Relaxed structures from a DFT study of interstitial H near the interface of amorphous HfO2 on monolayer MoS2

They can include metastable forms and reference structures, such as a clean host or a free molecule. Learned potentials proposed many of the starting structures, and made any amorphous part.

A periodic cell (H9Hf46Mo16O96S32, net moment 1 μB), relaxed in r2SCAN+rVV10:
199
Lattice="12.6898 0 0 0 10.9897 0 0 0 19.6023" pbc="T T T"
S 1.396 1.438 1.537
S 4.544 1.446 1.537
S 7.712 1.436 1.498
S 10.921 1.442 1.537
S 6.13 4.173 1.521
S 9.335 4.158 1.514
S 12.512 4.162 1.524
S 1.403 6.925 1.513
S 7.718 6.924 1.487
S 10.918 6.903 1.474
S 2.99 9.697 1.52
S 6.133 9.697 1.532
S 9.33 9.7 1.499
S 12.527 9.686 1.478
S 2.971 4.177 1.565
S 4.534 6.953 1.551
Mo 9.313 6.007 3.034
Mo 10.937 8.748 3.01
Mo 7.72 8.757 3.04
Mo 2.969 0.524 3.096
Mo 6.139 0.526 3.082
Mo 9.301 0.529 3.055
Mo 12.5 0.497 3.072
Mo 1.39 3.259 3.111
Mo 4.561 3.268 3.101
Mo 7.731 3.268 3.056
Mo 10.912 3.274 3.089
Mo 2.974 6.014 3.098
Mo 6.143 6.016 3.063
Mo 12.501 6.007 3.056
Mo 1.4 8.758 3.055
Mo 4.564 8.778 3.09
S 9.336 9.643 4.544
S 1.363 1.411 4.635
S 7.726 1.446 4.624
S 10.88 1.416 4.632
S 6.166 4.196 4.622
S 9.31 4.197 4.617
S 12.49 4.202 4.641
S 1.386 6.934 4.627
S 4.578 6.937 4.633
S 7.741 6.935 4.594
S 10.892 6.93 4.568
S 12.501 9.64 4.585
S 2.968 9.673 4.639
S 6.166 9.678 4.637
S 4.561 1.434 4.652
S 2.99 4.188 4.672
H 9 10.094 6.642
H 11.414 7.346 6.78
H 8.991 3.368 7.116
O 2.469 1.966 7.241
H 6.303 5.407 7.343
O 11.925 10.623 7.31
O 9.16 10.74 7.343
O 12.086 2.53 7.374
O 12.193 7.43 7.352
Hf 10.735 1.156 7.49
O 6.664 6.288 7.532
O 1.571 4.699 7.646
O 3.634 6.587 7.564
O 5.329 3.825 7.717
O 4.305 9.705 7.822
O 8.93 2.801 7.906
O 1.901 9.683 7.99
O 5.146 1.033 8.242
Hf 3.604 4.698 8.166
Hf 3.092 0.414 8.285
Hf 1.062 2.785 8.361
O 11.066 4.899 8.38
Hf 12.654 9.205 8.399
Hf 0.103 5.787 8.542
O 7.55 8.947 8.468
Hf 6.573 2.556 8.613
Hf 3.277 8.125 8.674
Hf 5.968 10.173 8.831
O 1.324 7.415 9.094
O 7.483 0.651 9.222
Hf 7.183 7.016 9.23
O 1.059 1.064 9.343
O 10.447 0.71 9.409
O 9.107 6.395 9.379
O 10.699 8.82 9.398
Hf 9.096 10.043 9.377
O 3.042 3.186 9.534
O 7.436 4.389 9.526
Hf 9.573 4.363 9.591
O 5.274 8.014 9.605
O 0.771 4.162 10.092
O 3.629 5.599 10.059
O 3.154 0.024 10.277
O 12.137 6.491 10.388
O 0.444 9.579 10.368
O 5.929 2.526 10.486
O 11.13 3.195 10.549
O 8.437 8.529 10.833
O 5.791 10.542 10.768
Hf 10.178 7.325 10.912
O 3.06 8.2 10.85
O 8.561 2.652 10.965
O 6.545 6.223 11.088
Hf 1.106 0.317 11.168
Hf 0.898 7.77 11.212
Hf 10.31 1.566 11.275
Hf 2.76 4.126 11.267
O 8.865 10.929 11.294
Hf 7.092 1.058 11.382
O 10.194 5.311 11.383
Hf 4.635 6.831 11.379
Hf 6.805 4.16 11.513
Hf 12.144 4.682 11.647
Hf 4.036 10.069 11.806
O 1.455 5.656 11.924
O 11.631 8.176 12.117
O 12.056 0.74 12.16
O 2.184 2.033 12.173
O 4.812 4.469 12.152
H 3.054 1.601 12.429
O 5.283 8.545 12.458
O 2.098 10.202 12.525
Hf 8.237 9.307 12.738
O 4.453 0.623 12.971
O 6.81 2.451 12.986
O 8.142 4.688 13.017
O 9.252 7.401 12.981
O 12.544 3.438 13.147
O 1.426 7.899 13.108
O 7.09 10.891 13.146
O 9.814 1.729 13.263
O 3.729 6.596 13.254
O 9.944 9.842 13.488
O 2.702 4.088 13.564
O 12.143 6.067 13.686
Hf 1.72 6.081 14.029
Hf 11.021 7.97 14.04
Hf 11.164 0.389 14.131
Hf 1.365 2.586 14.199
O 5.996 6.001 14.205
Hf 8.51 3.036 14.251
Hf 5.837 0.904 14.394
Hf 4.566 4.553 14.396
Hf 8.041 6.301 14.386
Hf 5.055 7.833 14.358
O 7.204 8.344 14.404
Hf 1.57 9.452 14.425
O 12.223 9.62 14.527
O 1.725 0.535 14.694
O 3.511 9.067 14.869
O 4.713 2.542 15.033
O 9.986 6.246 15.157
O 12.441 1.774 15.333
O 0.872 4.525 15.337
Hf 11.515 4.849 15.319
O 10.191 3.307 15.422
O 1.25 7.521 15.439
O 7.471 1.809 15.48
O 7.83 4.55 15.494
O 3.318 5.744 15.526
O 5.668 10.274 15.575
O 10.163 0.571 15.788
O 9.929 8.746 15.87
O 2.255 2.615 16.121
O 5.225 7.799 16.389
O 5.272 4.508 16.54
O 7.835 6.95 16.474
O 11.94 6.487 16.583
Hf 7.065 8.909 16.602
Hf 1.279 0.718 16.741
O 1.609 9.673 16.68
Hf 3.87 9.514 16.868
Hf 11.22 2.08 17.045
Hf 4.236 2.501 17.045
Hf 10.118 7.166 17.148
O 8.058 10.559 17.084
O 11.812 4.054 17.231
O 3.339 0.541 17.266
Hf 1.215 3.984 17.331
Hf 7.188 5.078 17.315
Hf 0.797 7.733 17.325
O 12.053 0.136 17.386
Hf 10.233 10.213 17.352
Hf 7.73 1.57 17.458
Hf 3.78 5.985 17.47
O 5.786 1.573 17.842
O 3.031 7.912 17.808
O 1.613 5.916 17.889
O 11.56 8.515 17.942
O 0.553 2.198 18.021
O 7.82 3.44 18.1
O 3.25 3.993 18.05
O 5.628 9.514 18.109
O 9.724 1.272 18.167
O 9.136 5.672 18.213
O 8.878 8.563 18.241
O 5.655 6.034 18.499
H 5.799 10.385 18.502
H 9.508 4.94 18.721
H 5.801 6.66 19.22
H 8.746 8.468 19.192

A periodic cell (H9Hf46Mo16O96S32, charge -1), relaxed in r2SCAN+rVV10:
199
Lattice="12.6898 0 0 0 10.9897 0 0 0 19.6023" pbc="T T T"
S 12.678 9.704 1.393
S 7.795 1.432 1.51
S 11.002 1.447 1.54
S 9.421 4.141 1.502
S 6.212 4.175 1.546
S 12.59 4.182 1.539
S 1.477 6.938 1.53
S 7.783 6.922 1.51
S 10.962 6.951 1.517
S 3.084 9.717 1.531
S 6.216 9.714 1.534
S 9.406 9.682 1.51
S 1.469 1.456 1.554
S 4.63 1.466 1.559
S 3.066 4.203 1.581
S 4.611 6.971 1.577
Mo 11.134 8.874 3.014
Mo 12.567 0.439 3.064
Mo 3.054 0.54 3.106
Mo 6.22 0.524 3.102
Mo 9.386 0.521 3.062
Mo 1.484 3.299 3.127
Mo 4.642 3.284 3.128
Mo 7.835 3.27 3.074
Mo 10.99 3.28 3.102
Mo 3.048 6.031 3.12
Mo 6.216 6.019 3.089
Mo 9.344 5.95 3.055
Mo 12.571 6.026 3.068
Mo 1.479 8.789 3.062
Mo 4.662 8.806 3.111
Mo 7.763 8.75 3.059
S 10.943 6.991 4.544
S 9.423 9.624 4.546
S 1.421 1.419 4.623
S 7.821 1.44 4.639
S 6.254 4.194 4.649
S 7.811 6.935 4.615
S 1.452 6.957 4.635
S 4.64 1.446 4.671
S 10.955 1.417 4.65
S 3.074 4.213 4.704
S 9.4 4.176 4.662
S 12.563 4.223 4.651
S 4.651 6.955 4.658
S 3.052 9.694 4.652
S 6.251 9.694 4.673
S 12.645 9.658 4.674
H 11.511 7.357 6.642
H 8.984 10.107 6.62
H 8.938 3.37 7.117
O 2.443 1.987 7.274
H 6.271 5.423 7.325
O 12.184 7.439 7.345
O 11.887 10.646 7.347
O 12.041 2.544 7.423
O 9.125 10.729 7.35
Hf 10.685 1.174 7.468
O 6.626 6.295 7.553
O 3.602 6.586 7.585
O 5.298 3.826 7.735
O 1.528 4.705 7.674
O 4.272 9.706 7.845
O 8.88 2.818 7.919
O 1.87 9.686 8.01
Hf 3.569 4.694 8.167
Hf 3.058 0.42 8.297
O 5.111 1.037 8.26
Hf 1.025 2.792 8.389
O 11.031 4.902 8.402
Hf 12.622 9.212 8.398
Hf 0.06 5.807 8.535
O 7.513 8.946 8.49
Hf 6.541 2.562 8.624
Hf 3.244 8.125 8.691
Hf 5.936 10.178 8.842
O 1.294 7.414 9.118
O 7.449 0.653 9.233
Hf 7.146 7.017 9.247
O 10.39 0.73 9.403
O 1.034 1.064 9.36
O 9.072 6.395 9.394
O 10.669 8.822 9.412
Hf 9.067 10.046 9.376
O 7.398 4.396 9.547
O 3.018 3.19 9.553
Hf 9.535 4.364 9.604
O 5.237 8.009 9.625
O 0.748 4.146 10.13
O 3.592 5.6 10.074
O 3.124 0.026 10.291
O 12.103 6.489 10.394
O 0.41 9.58 10.377
O 5.898 2.526 10.501
O 11.095 3.199 10.564
O 8.406 8.528 10.847
O 5.76 10.542 10.782
Hf 10.145 7.327 10.922
O 3.026 8.202 10.87
O 8.527 2.653 10.975
O 6.513 6.225 11.11
Hf 1.074 0.313 11.181
Hf 0.861 7.771 11.224
Hf 10.275 1.564 11.275
Hf 2.714 4.129 11.276
O 8.831 10.927 11.303
Hf 7.061 1.058 11.394
O 10.159 5.315 11.399
Hf 4.6 6.826 11.393
Hf 6.769 4.16 11.531
Hf 12.108 4.685 11.661
Hf 4.003 10.067 11.817
O 1.414 5.666 11.942
O 11.598 8.172 12.13
O 12.02 0.74 12.164
O 2.15 2.031 12.19
O 4.78 4.471 12.17
H 3.02 1.6 12.446
O 5.251 8.545 12.472
O 2.066 10.202 12.54
Hf 8.202 9.305 12.748
O 4.422 0.616 12.989
O 6.778 2.448 13.001
O 8.108 4.686 13.033
O 9.217 7.4 12.996
O 1.389 7.903 13.124
O 12.511 3.44 13.159
O 7.058 10.892 13.161
O 9.778 1.731 13.269
O 3.692 6.598 13.269
O 9.909 9.842 13.496
O 2.662 4.093 13.577
O 12.106 6.07 13.707
Hf 1.681 6.086 14.047
Hf 11.127 0.394 14.14
Hf 10.982 7.972 14.057
Hf 1.329 2.588 14.213
O 5.961 6.003 14.217
Hf 8.475 3.033 14.268
Hf 5.804 0.901 14.412
Hf 4.528 4.557 14.409
Hf 8.005 6.301 14.402
Hf 5.021 7.835 14.373
O 7.169 8.342 14.419
Hf 1.533 9.453 14.442
O 12.186 9.624 14.533
O 1.688 0.536 14.707
O 3.473 9.064 14.886
O 4.673 2.539 15.038
O 9.951 6.248 15.175
O 12.403 1.776 15.341
Hf 11.478 4.853 15.343
O 10.157 3.308 15.432
O 0.834 4.527 15.354
O 7.436 1.807 15.499
O 7.793 4.549 15.507
O 3.279 5.748 15.539
O 1.202 7.524 15.458
O 5.628 10.27 15.592
O 10.125 0.569 15.794
O 9.895 8.742 15.878
O 2.214 2.616 16.133
O 5.188 7.794 16.4
O 5.234 4.507 16.539
O 7.8 6.946 16.487
O 11.901 6.482 16.614
Hf 7.029 8.9 16.628
O 1.573 9.674 16.693
Hf 1.243 0.718 16.756
Hf 3.836 9.516 16.886
Hf 11.182 2.077 17.058
Hf 4.198 2.505 17.052
O 8.021 10.555 17.081
O 11.775 4.049 17.246
Hf 10.081 7.169 17.172
O 3.304 0.542 17.272
Hf 7.156 5.074 17.334
Hf 0.759 7.737 17.349
O 12.016 0.135 17.386
Hf 1.177 3.984 17.351
Hf 10.194 10.213 17.366
Hf 7.688 1.561 17.484
Hf 3.743 5.986 17.484
O 5.744 1.583 17.847
O 2.992 7.912 17.816
O 1.577 5.918 17.899
O 11.518 8.525 17.945
O 0.514 2.194 18.03
O 7.793 3.433 18.101
O 3.211 3.994 18.056
O 5.591 9.485 18.128
O 9.689 1.261 18.172
O 9.1 5.667 18.22
O 8.833 8.566 18.251
O 5.617 6.014 18.505
H 5.77 10.307 18.608
H 9.468 4.966 18.777
H 8.722 8.513 19.21
H 5.73 6.544 19.308

A periodic cell (H9Hf46Mo16O96S32, charge +1), relaxed in HSE06+D3(BJ):
199
Lattice="12.6898 0 0 0 10.9897 0 0 0 19.6023" pbc="T T T"
S 1.339 1.391 1.543
S 4.495 1.396 1.543
S 7.669 1.393 1.52
S 6.082 4.133 1.531
S 9.283 4.127 1.533
S 12.453 4.127 1.537
S 1.346 6.882 1.528
S 7.672 6.887 1.514
S 10.864 6.873 1.505
S 2.933 9.648 1.533
S 6.084 9.645 1.55
S 12.462 9.643 1.506
S 9.272 9.655 1.532
S 10.865 1.401 1.553
S 2.917 4.132 1.564
S 4.487 6.903 1.558
Mo 9.264 5.973 3.046
Mo 10.874 8.712 3.03
Mo 2.917 0.478 3.085
Mo 6.089 0.481 3.076
Mo 9.257 0.486 3.063
Mo 12.446 0.464 3.074
Mo 1.335 3.216 3.095
Mo 4.51 3.223 3.085
Mo 7.679 3.227 3.055
Mo 10.863 3.233 3.086
Mo 2.921 5.97 3.084
Mo 6.094 5.973 3.061
Mo 12.448 5.969 3.059
Mo 1.345 8.716 3.055
Mo 4.508 8.728 3.084
Mo 7.673 8.715 3.054
S 1.318 1.373 4.612
S 4.507 1.391 4.622
S 7.672 1.404 4.603
S 10.837 1.383 4.61
S 2.933 4.141 4.631
S 6.107 4.148 4.599
S 9.259 4.154 4.6
S 12.443 4.159 4.616
S 1.338 6.89 4.606
S 4.52 6.888 4.609
S 7.684 6.889 4.588
S 10.846 6.889 4.57
S 2.915 9.63 4.615
S 6.104 9.635 4.617
S 9.277 9.609 4.551
S 12.451 9.607 4.577
H 9.012 10.127 6.657
H 11.357 7.398 6.901
H 9.016 3.397 7.118
O 2.45 1.972 7.185
O 12.078 2.562 7.337
O 11.916 10.651 7.29
O 9.159 10.784 7.343
H 6.311 5.446 7.408
O 12.191 7.484 7.374
Hf 10.741 1.184 7.514
O 6.691 6.325 7.549
O 3.62 6.641 7.545
O 1.584 4.744 7.608
O 5.332 3.889 7.739
O 4.306 9.76 7.838
O 8.953 2.823 7.895
O 1.91 9.722 7.966
O 5.148 1.079 8.238
Hf 3.601 4.759 8.193
Hf 3.074 0.464 8.28
Hf 1.067 2.83 8.312
O 11.065 4.966 8.381
Hf 12.666 9.268 8.418
O 7.532 9.015 8.481
Hf 6.563 2.603 8.625
Hf 0.124 5.817 8.571
Hf 3.274 8.169 8.657
Hf 5.949 10.239 8.867
O 1.315 7.483 9.109
O 7.477 0.684 9.246
Hf 7.189 7.09 9.238
O 1.07 1.104 9.298
O 10.451 0.73 9.42
O 9.091 6.421 9.403
O 10.691 8.845 9.397
Hf 9.1 10.071 9.385
O 3.018 3.215 9.498
O 7.467 4.371 9.534
Hf 9.596 4.399 9.593
O 5.269 8.067 9.612
O 0.718 4.242 10.001
O 3.61 5.63 10.056
O 3.155 0.097 10.283
O 12.157 6.533 10.423
O 0.454 9.673 10.371
O 5.945 2.553 10.503
O 11.139 3.213 10.567
O 3.074 8.259 10.841
O 8.434 8.553 10.833
O 5.732 10.641 10.809
Hf 10.19 7.353 10.913
O 8.574 2.67 11.005
O 6.536 6.229 11.052
Hf 1.161 0.493 11.183
Hf 0.861 7.881 11.203
Hf 10.323 1.584 11.29
Hf 2.755 4.051 11.305
O 8.874 10.941 11.303
Hf 7.129 1.096 11.386
O 10.226 5.342 11.374
Hf 4.631 6.814 11.361
Hf 6.822 4.182 11.514
Hf 12.163 4.703 11.637
Hf 3.991 10.003 11.74
O 1.464 5.58 11.951
O 1.796 2.297 12.063
O 4.825 4.476 12.138
O 11.624 8.249 12.106
O 12.044 0.771 12.175
O 5.279 8.538 12.44
O 2.103 10.26 12.492
Hf 8.243 9.316 12.741
O 6.814 2.448 13.013
O 8.163 4.701 13.017
O 9.263 7.424 12.975
O 1.495 7.928 13.061
O 7.032 10.887 13.116
O 4.347 0.461 13.228
O 3.755 6.596 13.235
O 9.796 1.709 13.265
O 12.319 3.614 13.345
O 9.931 9.853 13.511
O 2.759 4.077 13.582
H 3.498 0.631 13.687
O 12.188 6.189 13.672
Hf 1.77 6.111 14.002
Hf 11.045 7.985 14.037
Hf 11.168 0.382 14.112
Hf 1.326 2.646 14.111
Hf 8.557 3.064 14.243
O 6.024 6.002 14.188
Hf 5.076 7.825 14.339
Hf 4.602 4.546 14.392
Hf 8.066 6.315 14.39
O 7.214 8.356 14.398
Hf 1.61 9.468 14.395
Hf 5.984 0.929 14.487
O 12.268 9.64 14.494
O 1.849 0.589 14.626
O 3.57 9.112 14.847
O 4.784 2.526 15.04
O 10.016 6.23 15.129
Hf 11.572 4.824 15.184
O 12.491 1.729 15.297
O 0.935 4.574 15.299
O 10.215 3.295 15.403
O 1.337 7.562 15.395
O 7.563 1.811 15.509
O 7.849 4.559 15.494
O 3.38 5.773 15.506
O 5.754 10.321 15.645
O 10.206 0.564 15.797
O 9.992 8.741 15.871
O 2.286 2.641 16.068
O 5.257 7.835 16.371
O 5.298 4.515 16.544
O 12.001 6.52 16.49
O 7.86 6.961 16.468
Hf 7.093 8.923 16.619
O 1.655 9.707 16.627
Hf 1.324 0.754 16.686
Hf 3.902 9.526 16.852
Hf 11.261 2.086 17.006
Hf 4.257 2.507 17.038
O 11.857 4.066 17.133
Hf 10.191 7.145 17.117
O 8.108 10.559 17.145
O 3.368 0.563 17.253
Hf 1.245 4.007 17.273
Hf 7.217 5.089 17.309
Hf 0.835 7.741 17.27
Hf 10.294 10.21 17.342
O 12.103 0.149 17.382
Hf 7.785 1.582 17.499
Hf 3.805 5.994 17.451
O 5.826 1.598 17.832
O 3.06 7.932 17.792
O 1.648 5.934 17.863
O 11.626 8.495 17.935
O 0.592 2.222 17.973
O 3.269 4.008 18.032
O 7.842 3.459 18.121
O 5.655 9.509 18.133
O 9.781 1.305 18.17
O 9.176 5.678 18.205
O 8.969 8.546 18.238
O 5.678 6.055 18.498
H 5.827 10.391 18.484
H 9.542 4.907 18.645
H 5.836 6.738 19.154
H 8.853 8.445 19.184

A periodic cell (H9Hf46Mo16O96S32, net moment 1 μB), relaxed in HSE06+D3(BJ):
199
Lattice="12.6898 0 0 0 10.9897 0 0 0 19.6023" pbc="T T T"
S 1.326 1.409 1.544
S 4.483 1.417 1.539
S 7.656 1.41 1.519
S 6.072 4.148 1.53
S 9.275 4.142 1.538
S 12.441 4.14 1.539
S 1.333 6.9 1.522
S 4.475 6.923 1.549
S 7.663 6.902 1.511
S 10.854 6.885 1.507
S 2.921 9.669 1.526
S 6.073 9.669 1.546
S 9.262 9.669 1.533
S 12.453 9.661 1.504
S 10.856 1.418 1.564
S 2.904 4.148 1.561
Mo 9.251 5.987 3.045
Mo 1.336 8.732 3.047
Mo 7.654 8.73 3.045
Mo 10.869 8.724 3.024
Mo 2.905 0.499 3.078
Mo 6.073 0.5 3.07
Mo 9.239 0.502 3.062
Mo 12.439 0.474 3.073
Mo 1.325 3.233 3.092
Mo 4.497 3.241 3.078
Mo 7.665 3.245 3.051
Mo 10.85 3.252 3.089
Mo 2.91 5.988 3.073
Mo 6.079 5.99 3.051
Mo 12.441 5.982 3.054
Mo 4.495 8.749 3.072
S 9.264 9.619 4.537
S 1.311 1.39 4.603
S 4.495 1.411 4.611
S 7.655 1.422 4.596
S 10.824 1.395 4.609
S 2.925 4.163 4.621
S 6.093 4.168 4.588
S 9.244 4.17 4.596
S 12.436 4.176 4.611
S 1.331 6.908 4.593
S 4.508 6.909 4.592
S 7.667 6.907 4.575
S 10.839 6.905 4.562
S 2.906 9.649 4.601
S 12.445 9.618 4.567
S 6.09 9.654 4.605
H 9.009 10.126 6.633
H 11.446 7.398 6.794
H 8.986 3.391 7.103
O 2.456 1.975 7.202
O 11.929 10.657 7.306
O 9.165 10.758 7.341
O 12.071 2.563 7.367
H 6.312 5.445 7.388
O 12.215 7.482 7.37
Hf 10.738 1.18 7.479
O 1.583 4.739 7.623
O 6.685 6.32 7.562
O 3.626 6.632 7.557
O 5.337 3.881 7.749
O 4.31 9.753 7.847
O 8.932 2.83 7.891
O 1.916 9.716 7.979
O 5.153 1.075 8.245
Hf 3.604 4.749 8.188
Hf 3.079 0.459 8.279
Hf 1.067 2.824 8.319
O 11.071 4.96 8.392
Hf 12.671 9.264 8.417
O 7.533 9.006 8.49
Hf 6.572 2.599 8.621
Hf 0.125 5.818 8.565
Hf 3.278 8.162 8.662
Hf 5.955 10.235 8.867
O 1.321 7.474 9.12
O 7.482 0.677 9.246
Hf 7.191 7.082 9.243
O 1.08 1.099 9.307
O 10.436 0.739 9.401
O 9.094 6.414 9.406
O 10.699 8.841 9.403
Hf 9.106 10.067 9.374
O 3.027 3.211 9.505
O 7.468 4.372 9.542
Hf 9.597 4.392 9.593
O 5.271 8.057 9.621
O 0.732 4.234 10.018
O 3.612 5.624 10.059
O 3.164 0.091 10.286
O 12.159 6.528 10.422
O 0.46 9.665 10.375
O 5.955 2.546 10.505
O 11.144 3.211 10.571
O 3.078 8.253 10.848
O 8.441 8.546 10.837
O 5.741 10.633 10.811
Hf 10.194 7.349 10.913
O 8.58 2.664 11
O 6.542 6.225 11.062
Hf 1.169 0.485 11.186
Hf 0.865 7.872 11.206
Hf 10.329 1.575 11.277
Hf 2.745 4.05 11.301
O 8.879 10.934 11.301
Hf 7.136 1.089 11.385
O 10.228 5.338 11.376
Hf 4.635 6.804 11.363
Hf 6.824 4.176 11.518
Hf 12.163 4.701 11.639
Hf 3.998 9.995 11.74
O 1.462 5.587 11.956
O 1.802 2.289 12.07
O 4.83 4.472 12.141
O 11.628 8.24 12.108
O 12.047 0.765 12.168
O 5.286 8.532 12.442
O 2.113 10.256 12.497
Hf 8.247 9.309 12.741
O 6.822 2.441 13.015
O 8.168 4.693 13.019
O 9.267 7.418 12.978
O 1.499 7.928 13.066
O 7.04 10.882 13.12
O 4.358 0.452 13.23
O 3.758 6.593 13.238
O 9.8 1.706 13.258
O 12.326 3.614 13.346
O 9.934 9.848 13.509
O 2.759 4.078 13.583
H 3.509 0.627 13.685
O 12.191 6.188 13.681
Hf 1.772 6.11 14.008
Hf 11.046 7.982 14.042
Hf 11.171 0.381 14.108
Hf 1.33 2.644 14.114
Hf 8.561 3.057 14.248
O 6.029 5.998 14.185
Hf 5.081 7.82 14.341
Hf 4.604 4.546 14.394
Hf 8.071 6.309 14.393
O 7.219 8.348 14.4
Hf 1.614 9.465 14.4
Hf 5.992 0.922 14.494
O 12.271 9.639 14.488
O 1.853 0.585 14.626
O 3.573 9.106 14.851
O 4.785 2.519 15.033
O 10.021 6.225 15.134
Hf 11.576 4.821 15.192
O 12.493 1.725 15.292
O 0.939 4.573 15.304
O 10.221 3.29 15.399
O 1.331 7.561 15.4
O 7.57 1.804 15.517
O 7.852 4.553 15.493
O 3.384 5.775 15.508
O 5.756 10.312 15.65
O 10.21 0.556 15.792
O 9.998 8.732 15.87
O 2.286 2.639 16.066
O 5.261 7.826 16.369
O 5.301 4.511 16.531
O 12.004 6.51 16.505
O 7.867 6.953 16.467
Hf 7.098 8.91 16.632
O 1.658 9.704 16.628
Hf 1.327 0.75 16.687
Hf 3.909 9.524 16.857
Hf 11.265 2.079 17.007
Hf 4.259 2.508 17.035
O 11.86 4.058 17.133
Hf 10.195 7.142 17.127
O 8.111 10.551 17.134
O 3.372 0.56 17.246
Hf 1.248 4.004 17.28
Hf 7.225 5.081 17.316
Hf 0.84 7.738 17.28
Hf 10.297 10.207 17.345
O 12.107 0.144 17.373
Hf 7.782 1.569 17.514
Hf 3.81 5.993 17.457
O 5.823 1.603 17.821
O 3.06 7.928 17.783
O 1.654 5.931 17.86
O 11.628 8.498 17.929
O 0.594 2.216 17.967
O 3.272 4.007 18.024
O 7.854 3.448 18.11
O 5.66 9.47 18.135
O 9.786 1.289 18.161
O 9.176 5.671 18.201
O 8.97 8.545 18.236
O 5.683 6.034 18.49
H 5.838 10.301 18.587
H 9.53 4.938 18.711
H 5.822 6.61 19.247
H 8.86 8.478 19.188
